Relaxed surfaces of Zr3GeO7 (C2/c)

Miller indices refer to the conventional cell with roughly a = 41.2 Å, b = 5.2 Å, c = 5.2 Å, beta = 95.5°. A slab's termination, or an adsorbate's site, needn't be the most stable one. Unless it was free, the lattice is the bulk crystal's, which may come from another functional.

A (100) slab (4 Ge, 28 O and 12 Zr atoms), relaxed in r2SCAN:
44
Lattice="5.1574 0 0 0 5.2511 0 0 0 32.5271" pbc="T T F"
Ge 4.097 1.041 7.501
Ge 1.518 4.21 7.501
O 0.63 0.464 8.271
O 3.209 4.787 8.271
O 3.987 2.055 9.103
O 1.409 3.196 9.103
Zr 0.684 1.52 10.078
Zr 3.263 3.731 10.078
O 1.989 0.09 10.997
O 4.568 5.161 10.997
O 2.047 2.613 11.468
O 4.626 2.638 11.468
Zr 3.313 1.126 12.392
Zr 0.735 4.125 12.392
O 0.069 0.639 13.355
O 2.648 4.612 13.355
O 2.65 1.98 14.14
O 0.072 3.271 14.14
Zr 0.73 1.495 15.101
Zr 3.309 3.756 15.101
O 4.573 0.059 16.04
O 1.995 5.192 16.04
O 4.593 2.566 16.487
O 2.014 2.685 16.487
Zr 3.278 1.131 17.426
Zr 0.7 4.12 17.426
O 1.358 0.645 18.387
O 3.937 4.606 18.387
O 3.939 1.986 19.172
O 1.361 3.265 19.172
Zr 0.695 1.499 20.135
Zr 3.274 3.752 20.135
O 1.961 0.012 21.059
O 4.54 5.239 21.059
O 2.019 2.536 21.53
O 4.598 2.715 21.53
Zr 3.324 1.106 22.45
Zr 0.745 4.145 22.45
O 0.021 0.571 23.425
O 2.6 4.68 23.425
O 3.379 2.162 24.256
O 0.8 3.09 24.256
Ge 5.069 1.584 25.026
Ge 2.491 3.667 25.026
